Relaxed structures: P63/mmc Re(10-11) on Pmc21 InGaN2(010) [wurtzite (10-10)]

4 cells of Re(10-11) on 3 of InGaN2(010), with [1-210] along [001]; the film is strained by −0.7% and −0.9% in the plane and +0.8% along its normal. The learned potential PET-MAD placed the film on the substrate, for up to three pairs of terminations. DFT then relaxed up to 6 Å on each side of the interface, with the rest of the substrate held and the rest of the film rigid, and the same atoms of each slab alone.

The interface (Ga24In24N48Re48), relaxed in r2SCAN+rVV10:
144
Lattice="0 5.4497 0 -10.0234 0 0 0 0 48" pbc="T T F"
N -8.353 3.511 6.852
N -5.012 3.511 6.852
N -1.671 3.511 6.852
Ga -8.356 5.277 7.218
Ga -5.015 5.277 7.218
Ga -1.673 5.277 7.218
N -6.685 0.595 7.801
N -3.344 0.595 7.801
N -0.003 0.595 7.801
In -6.681 2.744 7.8
In -3.34 2.744 7.8
In 0.001 2.744 7.8
N -6.684 3.261 9.963
N -3.343 3.261 9.963
N -0.002 3.261 9.963
In -6.685 5.421 9.953
In -3.344 5.421 9.953
In -0.003 5.421 9.953
Ga -8.354 2.728 10.865
Ga -5.013 2.728 10.865
Ga -1.671 2.728 10.865
N -8.355 0.78 10.976
N -5.014 0.78 10.976
N -1.673 0.78 10.976
N -8.353 3.499 12.654
N -5.012 3.499 12.654
N -1.671 3.499 12.654
Ga -8.353 5.442 12.753
Ga -5.012 5.442 12.753
Ga -1.671 5.442 12.753
N -6.682 0.553 13.662
N -3.341 0.553 13.662
N 0 0.553 13.662
In -6.682 2.724 13.728
In -3.341 2.724 13.728
In 0 2.724 13.728
N -6.682 3.278 15.817
N -3.341 3.278 15.817
N 0 3.278 15.817
In -6.682 5.449 15.752
In -3.341 5.449 15.752
In 0 5.449 15.752
Ga -8.353 2.717 16.726
Ga -5.012 2.717 16.726
Ga -1.671 2.717 16.726
N -8.353 0.774 16.825
N -5.012 0.774 16.825
N -1.671 0.774 16.825
N -8.353 3.499 18.503
N -5.012 3.499 18.503
N -1.671 3.499 18.503
Ga -8.353 5.442 18.602
Ga -5.012 5.442 18.602
Ga -1.671 5.442 18.602
N -6.682 0.553 19.511
N -3.341 0.553 19.511
N 0 0.553 19.511
In -6.682 2.724 19.576
In -3.341 2.724 19.576
In 0 2.724 19.576
In -6.682 5.449 21.6
In -3.341 5.449 21.6
In 0 5.449 21.6
N -6.682 3.278 21.666
N -3.341 3.278 21.666
N 0 3.278 21.666
Ga -8.353 2.717 22.575
Ga -5.012 2.717 22.575
Ga -1.671 2.717 22.575
N -8.353 0.774 22.674
N -5.012 0.774 22.674
N -1.671 0.774 22.674
N -8.324 3.516 24.325
N -5.04 3.507 24.336
N -1.681 3.516 24.321
Ga -8.344 5.448 24.461
Ga -5.011 5.442 24.463
Ga -1.671 5.448 24.461
In -10.014 2.728 25.319
N -6.682 0.547 25.43
N -3.338 0.548 25.392
N -10.014 0.563 25.384
In -6.689 2.723 25.435
In -3.357 2.715 25.353
N -10.017 3.328 27.343
N -3.388 3.277 27.397
In -3.364 0.012 27.506
In -9.971 0.104 27.516
N -6.744 3.242 27.539
In -6.672 5.431 27.536
Ga -1.662 3.005 28.282
Ga -4.982 2.757 28.52
Ga -8.478 2.99 28.483
N -1.644 0.643 28.742
N -4.979 0.792 28.714
N -8.469 0.614 29.082
Re -6.679 0.604 30.343
Re -1.712 4.661 30.362
Re -1.733 1.865 30.478
Re -6.65 3.359 30.507
Re -4.169 0.584 30.72
Re -8.966 4.69 30.691
Re -8.985 1.921 30.758
Re -3.849 3.339 30.854
Re -0.481 0.545 32.469
Re -5.502 1.947 32.491
Re -0.518 3.296 32.458
Re -5.539 4.676 32.503
Re -7.834 0.585 32.786
Re -7.862 3.312 32.805
Re -2.82 4.677 32.849
Re -2.836 1.917 32.87
Re -4.416 0.581 34.631
Re -9.423 1.94 34.619
Re -4.409 3.314 34.636
Re -9.42 4.657 34.614
Re -6.74 1.944 34.941
Re -6.742 4.672 34.946
Re -1.713 0.578 34.959
Re -1.718 3.301 34.958
Re -8.28 0.58 36.72
Re -3.268 1.942 36.72
Re -8.28 3.305 36.72
Re -3.268 4.667 36.72
Re -5.593 0.581 37.073
Re -0.582 1.944 37.073
Re -5.593 3.306 37.073
Re -0.582 4.669 37.073
Re -2.172 0.581 38.896
Re -7.184 1.944 38.896
Re -2.172 3.306 38.896
Re -7.184 4.668 38.896
Re -9.495 0.583 39.189
Re -4.483 1.946 39.189
Re -9.495 3.308 39.189
Re -4.483 4.67 39.189
Re -6.038 0.583 40.927
Re -1.026 1.946 40.927
Re -6.038 3.308 40.927
Re -1.026 4.671 40.927
Re -3.369 0.576 41.206
Re -8.381 1.939 41.206
Re -3.369 3.301 41.206
Re -8.381 4.663 41.206

The strained slab of P63/mmc Re(10-11) alone (Re48), relaxed in r2SCAN+rVV10:
48
Lattice="0 5.4497 0 -10.0234 0 0 0 0 24" pbc="T T F"
Re -6.657 0.345 6.626
Re -1.67 2.137 6.631
Re -6.684 3.068 6.633
Re -1.647 4.862 6.627
Re -4.042 0.662 6.892
Re -9.057 1.81 6.891
Re -4.043 3.396 6.89
Re -9.051 4.546 6.893
Re -0.565 0.595 8.707
Re -5.572 1.888 8.702
Re -0.561 3.318 8.701
Re -5.576 4.61 8.706
Re -7.871 0.515 8.941
Re -2.86 1.966 8.946
Re -7.872 3.239 8.947
Re -2.861 4.691 8.942
Re -4.452 0.547 10.794
Re -9.463 1.933 10.795
Re -4.45 3.272 10.795
Re -9.463 4.658 10.794
Re -1.764 0.575 11.106
Re -6.774 1.907 11.106
Re -1.763 3.299 11.105
Re -6.776 4.631 11.106
Re -8.32 0.558 12.886
Re -3.309 1.921 12.886
Re -8.32 3.283 12.886
Re -3.309 4.646 12.886
Re -5.634 0.56 13.239
Re -0.622 1.922 13.239
Re -5.634 3.285 13.239
Re -0.622 4.647 13.239
Re -2.213 0.56 15.062
Re -7.224 1.922 15.062
Re -2.213 3.284 15.062
Re -7.224 4.647 15.062
Re -9.535 0.562 15.355
Re -4.523 1.924 15.355
Re -9.535 3.287 15.355
Re -4.523 4.649 15.355
Re -6.078 0.562 17.093
Re -1.067 1.924 17.093
Re -6.078 3.287 17.093
Re -1.067 4.649 17.093
Re -3.41 0.555 17.372
Re -8.421 1.917 17.372
Re -3.41 3.279 17.372
Re -8.421 4.642 17.372

The interface (Ga24In24N48Re48), relaxed in r2SCAN+rVV10:
144
Lattice="0 5.4497 0 -10.0234 0 0 0 0 48" pbc="T T F"
N -10.022 3.218 6.958
N -6.681 3.218 6.958
N -3.34 3.218 6.958
In -6.683 5.247 7.184
In -3.342 5.247 7.184
In -0.001 5.247 7.184
Ga -8.351 2.714 7.796
Ga -5.01 2.714 7.796
Ga -1.669 2.714 7.796
N -8.354 0.776 7.998
N -5.013 0.776 7.998
N -1.672 0.776 7.998
N -8.353 3.503 9.649
N -5.012 3.503 9.649
N -1.671 3.503 9.649
Ga -8.353 5.433 9.821
Ga -5.011 5.433 9.821
Ga -1.67 5.433 9.821
N -6.682 0.567 10.674
N -3.341 0.567 10.674
N 0 0.567 10.674
In -6.682 2.741 10.719
In -3.341 2.741 10.719
In 0 2.741 10.719
N -6.682 3.278 12.821
N -3.341 3.278 12.821
N 0 3.278 12.821
In -6.682 5.449 12.755
In -3.341 5.449 12.755
In 0 5.449 12.755
Ga -8.353 2.717 13.73
Ga -5.012 2.717 13.73
Ga -1.671 2.717 13.73
N -8.353 0.774 13.829
N -5.012 0.774 13.829
N -1.671 0.774 13.829
N -8.353 3.499 15.507
N -5.012 3.499 15.507
N -1.671 3.499 15.507
Ga -8.353 5.442 15.605
Ga -5.012 5.442 15.605
Ga -1.671 5.442 15.605
N -6.682 0.553 16.514
N -3.341 0.553 16.514
N 0 0.553 16.514
In -6.682 2.724 16.58
In -3.341 2.724 16.58
In 0 2.724 16.58
In -6.682 5.449 18.604
In -3.341 5.449 18.604
In 0 5.449 18.604
N -6.682 3.278 18.67
N -3.341 3.278 18.67
N 0 3.278 18.67
Ga -8.353 2.717 19.578
Ga -5.012 2.717 19.578
Ga -1.671 2.717 19.578
N -8.353 0.774 19.677
N -5.012 0.774 19.677
N -1.671 0.774 19.677
N -8.353 3.499 21.355
N -5.012 3.499 21.355
N -1.671 3.499 21.355
Ga -8.353 5.442 21.454
Ga -5.012 5.442 21.454
Ga -1.671 5.442 21.454
N -6.682 0.553 22.363
N -3.341 0.553 22.363
N 0 0.553 22.363
In -6.682 2.724 22.429
In -3.341 2.724 22.429
In 0 2.724 22.429
In -10.009 0.028 24.521
In -6.658 0.011 24.466
In -3.294 0.02 24.486
N -9.989 3.303 24.478
N -6.662 3.296 24.464
N -3.318 3.296 24.485
Ga -5.008 2.731 25.359
Ga -8.315 2.754 25.363
Ga -1.636 2.761 25.352
N -8.321 0.822 25.616
N -4.981 0.792 25.56
N -1.646 0.836 25.675
N -1.622 3.631 27.038
N -5.04 3.524 27.069
N -8.281 3.605 27.055
Ga -4.995 5.437 27.345
Ga -8.124 0.034 27.392
Ga -1.766 0.072 27.508
In -3.285 2.869 28.087
In -9.995 3.024 28.196
In -6.683 2.823 28.309
N -6.539 0.577 28.403
N -3.461 0.38 28.526
N -0.617 0.376 29.118
Re -8.736 0.449 30.157
Re -3.634 4.506 30.292
Re -3.711 1.677 30.39
Re -6.167 0.417 30.454
Re -8.596 3.192 30.454
Re -0.962 1.877 30.597
Re -0.957 4.533 30.677
Re -5.782 3.206 30.837
Re -2.434 0.404 32.395
Re -7.439 1.774 32.372
Re -2.512 3.123 32.397
Re -7.488 4.544 32.424
Re -9.788 0.443 32.641
Re -9.793 3.154 32.746
Re -4.795 1.746 32.783
Re -4.764 4.533 32.778
Re -1.355 1.791 34.531
Re -6.37 3.155 34.549
Re -1.346 4.514 34.52
Re -6.385 0.428 34.55
Re -8.69 1.792 34.841
Re -8.698 4.519 34.85
Re -3.662 0.425 34.883
Re -3.673 3.15 34.874
Re -0.208 0.429 36.632
Re -5.22 1.791 36.632
Re -0.208 3.153 36.632
Re -5.22 4.516 36.632
Re -7.545 0.43 36.985
Re -2.533 1.792 36.985
Re -7.545 3.155 36.985
Re -2.533 4.517 36.985
Re -4.124 0.43 38.808
Re -9.135 1.792 38.808
Re -4.124 3.155 38.808
Re -9.135 4.517 38.808
Re -1.423 0.432 39.101
Re -6.434 1.794 39.101
Re -1.423 3.157 39.101
Re -6.434 4.519 39.101
Re -7.989 0.432 40.839
Re -2.978 1.794 40.839
Re -7.989 3.157 40.839
Re -2.978 4.519 40.839
Re -5.321 0.425 41.118
Re -0.309 1.787 41.118
Re -5.321 3.15 41.118
Re -0.309 4.512 41.118
